Relaxed structures from a DFT study of these cases:
- Re (P63/mmc)
- pseudomorphic Re on Os(0001)

They can include metastable forms and reference structures, such as a clean host or a free molecule. Learned potentials proposed many of the starting structures, and made any amorphous part.

Whole layers (Os8Re), relaxed in r2SCAN+rVV10 with the first 2 atoms held:
9
Lattice="2.7307 0 0 1.3654 2.3649 0 0 0 37.1" pbc="T T F"
Os 0 0 2
Os 2.731 1.577 4.155
Os 2.728 0.002 6.295
Os 2.725 1.58 8.468
Os 2.723 0.004 10.621
Os 2.721 1.582 12.761
Os 2.72 0.006 14.911
Os 2.719 1.583 17.116
Re 2.719 0.007 19.197

Whole layers (Os8Re), relaxed in r2SCAN+rVV10 with the first 2 atoms held:
9
Lattice="2.7307 0 0 1.3654 2.3649 0 0 0 37.1" pbc="T T F"
Os 0 0 2
Os 2.731 1.577 4.155
Os 0 0 6.296
Os 2.731 1.577 8.462
Os 2.731 0.001 10.624
Os 2.731 1.577 12.771
Os 2.731 0.001 14.892
Os 2.731 1.577 17.153
Re 1.365 0.789 19.254

Whole layers (Os8Re), relaxed in PBEsol with the first 2 atoms held:
9
Lattice="2.7284 0 0 1.3642 2.3629 0 0 0 37.0688" pbc="T T F"
Os 0 0 1.998
Os 2.728 1.575 4.151
Os 0 0 6.292
Os 2.729 1.575 8.465
Os 1.365 2.362 10.618
Os 2.729 1.575 12.758
Os 1.365 2.362 14.909
Os 2.73 1.575 17.112
Re 1.366 2.362 19.193

Whole layers (Os8Re), relaxed in rev-vdW-DF2 with the first 2 atoms held:
9
Lattice="2.7462 0 0 1.3731 2.3783 0 0 0 37.3107" pbc="T T F"
Os 0 0 2.011
Os 2.746 1.585 4.178
Os 0 0 6.331
Os 2.747 1.585 8.518
Os 1.374 2.378 10.684
Os 2.747 1.585 12.837
Os 1.374 2.377 15.001
Os 2.748 1.585 17.218
Re 1.375 2.377 19.31

Whole layers (Os8Re), relaxed in RPBE with the first 2 atoms held:
9
Lattice="2.7636 0 0 1.3818 2.3934 0 0 0 37.5471" pbc="T T F"
Os 0 0 2.024
Os 2.764 1.596 4.205
Os 0 0 6.37
Os 2.764 1.595 8.57
Os 0 0 10.75
Os 2.764 1.595 12.915
Os 1.382 2.393 15.091
Os 2.764 1.595 17.326
Re 1.383 2.393 19.427

Whole layers (Os8Re2), relaxed in r2SCAN+rVV10 with the first 2 atoms held:
10
Lattice="2.7307 0 0 1.3654 2.3649 0 0 0 37.1" pbc="T T F"
Os 0 0 2
Os 2.731 1.577 4.155
Os 1.366 2.364 6.3
Os 2.732 1.576 8.47
Os 1.368 2.364 10.611
Os 2.733 1.575 12.77
Os 1.368 2.363 14.931
Os 2.734 1.575 17.052
Re 1.367 2.364 19.302
Re 1.367 0.787 21.445

Whole layers (Os8Re2), relaxed in r2SCAN+rVV10 with the first 2 atoms held:
10
Lattice="2.7307 0 0 1.3654 2.3649 0 0 0 37.1" pbc="T T F"
Os 0 0 2
Os 2.731 1.577 4.155
Os 2.73 0 6.297
Os 2.73 1.577 8.466
Os 2.73 0 10.614
Os 2.729 1.577 12.769
Os 2.729 0.001 14.923
Os 2.729 1.577 17.059
Re 2.729 0 19.294
Re 2.729 1.577 21.41

Whole layers (Os8Re2), relaxed in PBEsol with the first 2 atoms held:
10
Lattice="2.7284 0 0 1.3642 2.3629 0 0 0 37.0688" pbc="T T F"
Os 0 0 1.998
Os 2.728 1.575 4.151
Os 2.726 0 6.294
Os 2.724 1.576 8.463
Os 2.721 0.001 10.611
Os 2.72 1.577 12.766
Os 2.718 0.002 14.92
Os 2.717 1.577 17.057
Re 2.717 0.002 19.289
Re 2.716 1.578 21.403

Whole layers (Os8Re2), relaxed in rev-vdW-DF2 with the first 2 atoms held:
10
Lattice="2.7462 0 0 1.3731 2.3783 0 0 0 37.3107" pbc="T T F"
Os 0 0 2.011
Os 2.746 1.585 4.178
Os 0 0 6.334
Os 2.746 1.585 8.516
Os 0 0 10.678
Os 2.746 1.585 12.847
Os 0 0 15.014
Os 2.746 1.585 17.165
Re 0 0 19.411
Re 2.746 1.585 21.533

Whole layers (Os8Re2), relaxed in RPBE with the first 2 atoms held:
10
Lattice="2.7636 0 0 1.3818 2.3934 0 0 0 37.5471" pbc="T T F"
Os 0 0 2.024
Os 2.764 1.596 4.205
Os 0 0 6.373
Os 2.764 1.595 8.568
Os 0.001 0 10.742
Os 2.764 1.595 12.924
Os 0.001 0 15.104
Os 2.764 1.595 17.266
Re 0.001 0 19.529
Re 2.764 1.595 21.663

Whole layers (Os8Re3), relaxed in r2SCAN+rVV10 with the first 2 atoms held:
11
Lattice="2.7307 0 0 1.3654 2.3649 0 0 0 37.1" pbc="T T F"
Os 0 0 2
Os 2.731 1.577 4.155
Os 2.73 0 6.295
Os 2.73 1.577 8.469
Os 2.73 0 10.619
Os 2.73 1.577 12.762
Os 2.73 0 14.916
Os 2.73 1.577 17.096
Re 2.73 0 19.234
Re 2.73 1.577 21.544
Re 2.73 0 23.651

Whole layers (Os8Re3), relaxed in r2SCAN+rVV10 with the first 2 atoms held:
11
Lattice="2.7307 0 0 1.3654 2.3649 0 0 0 37.1" pbc="T T F"
Os 0 0 2
Os 2.731 1.577 4.155
Os 2.73 0 6.295
Os 2.73 1.577 8.468
Os 2.729 0 10.621
Os 2.729 1.577 12.767
Os 2.728 0 14.916
Os 2.727 1.577 17.096
Re 2.727 0 19.243
Re 2.725 1.577 21.543
Re 1.36 0.789 23.662

Whole layers (Os8Re3), relaxed in PBEsol with the first 2 atoms held:
11
Lattice="2.7284 0 0 1.3642 2.3629 0 0 0 37.0688" pbc="T T F"
Os 0 0 1.998
Os 2.728 1.575 4.151
Os 0.002 0 6.292
Os 2.733 1.575 8.465
Os 0.007 0 10.616
Os 2.738 1.575 12.76
Os 0.011 0 14.915
Os 2.741 1.576 17.092
Re 0.014 0 19.232
Re 2.744 1.576 21.534
Re 0.016 0 23.639

Whole layers (Os8Re3), relaxed in rev-vdW-DF2 with the first 2 atoms held:
11
Lattice="2.7462 0 0 1.3731 2.3783 0 0 0 37.3107" pbc="T T F"
Os 0 0 2.011
Os 2.746 1.585 4.178
Os 0 0 6.331
Os 2.746 1.585 8.519
Os 0 0 10.683
Os 2.747 1.585 12.839
Os 0 0 15.008
Os 2.747 1.585 17.201
Re 0 0 19.351
Re 2.747 1.586 21.667
Re 0 0 23.782

Whole layers (Os8Re3), relaxed in RPBE with the first 2 atoms held:
11
Lattice="2.7636 0 0 1.3818 2.3934 0 0 0 37.5471" pbc="T T F"
Os 0 0 2.024
Os 2.764 1.596 4.205
Os 2.762 0 6.37
Os 2.76 1.596 8.571
Os 2.759 0 10.748
Os 2.758 1.595 12.917
Os 2.756 0 15.098
Os 2.756 1.595 17.306
Re 2.755 0 19.467
Re 2.754 1.595 21.803
Re 2.754 0 23.929

Whole layers (Os8Re), relaxed in r2SCAN+rVV10 with the first 2 atoms held:
9
Lattice="2.7307 0 0 1.3654 2.3649 0 0 0 37.1" pbc="T T F"
Os 0 0 2
Os 2.731 1.577 4.155
Os 1.366 2.364 6.292
Os 2.732 1.576 8.467
Os 1.368 2.364 10.62
Os 2.733 1.575 12.752
Os 1.369 2.363 14.917
Re 2.735 1.574 17.129
Os 1.369 2.362 19.194

Whole layers (Os8Re), relaxed in r2SCAN+rVV10 with the first 2 atoms held:
9
Lattice="2.7307 0 0 1.3654 2.3649 0 0 0 37.1" pbc="T T F"
Os 0 0 2
Os 2.731 1.577 4.155
Os 0 0 6.294
Os 2.731 1.577 8.46
Os 2.731 0.001 10.626
Os 2.731 1.578 12.764
Os 2.731 0.001 14.897
Re 2.731 1.577 17.172
Os 1.365 0.789 19.256

Whole layers (Os8Re), relaxed in PBEsol with the first 2 atoms held:
9
Lattice="2.7284 0 0 1.3642 2.3629 0 0 0 37.0688" pbc="T T F"
Os 0 0 1.998
Os 2.728 1.575 4.151
Os 1.365 2.362 6.29
Os 2.73 1.574 8.464
Os 1.366 2.362 10.618
Os 2.731 1.574 12.752
Os 1.367 2.361 14.915
Re 2.732 1.573 17.127
Os 1.368 2.361 19.191

Whole layers (Os8Re), relaxed in rev-vdW-DF2 with the first 2 atoms held:
9
Lattice="2.7462 0 0 1.3731 2.3783 0 0 0 37.3107" pbc="T T F"
Os 0 0 2.011
Os 2.746 1.585 4.178
Os 1.374 2.378 6.329
Os 2.748 1.585 8.517
Os 1.376 2.377 10.685
Os 2.75 1.584 12.831
Os 1.377 2.376 15.009
Re 2.751 1.583 17.23
Os 1.378 2.375 19.306

Whole layers (Os8Re), relaxed in RPBE with the first 2 atoms held:
9
Lattice="2.7636 0 0 1.3818 2.3934 0 0 0 37.5471" pbc="T T F"
Os 0 0 2.024
Os 2.764 1.596 4.205
Os 1.383 2.393 6.368
Os 2.766 1.595 8.569
Os 1.385 2.392 10.75
Os 2.767 1.593 12.908
Os 1.386 2.391 15.099
Re 2.769 1.593 17.338
Os 1.387 2.39 19.423
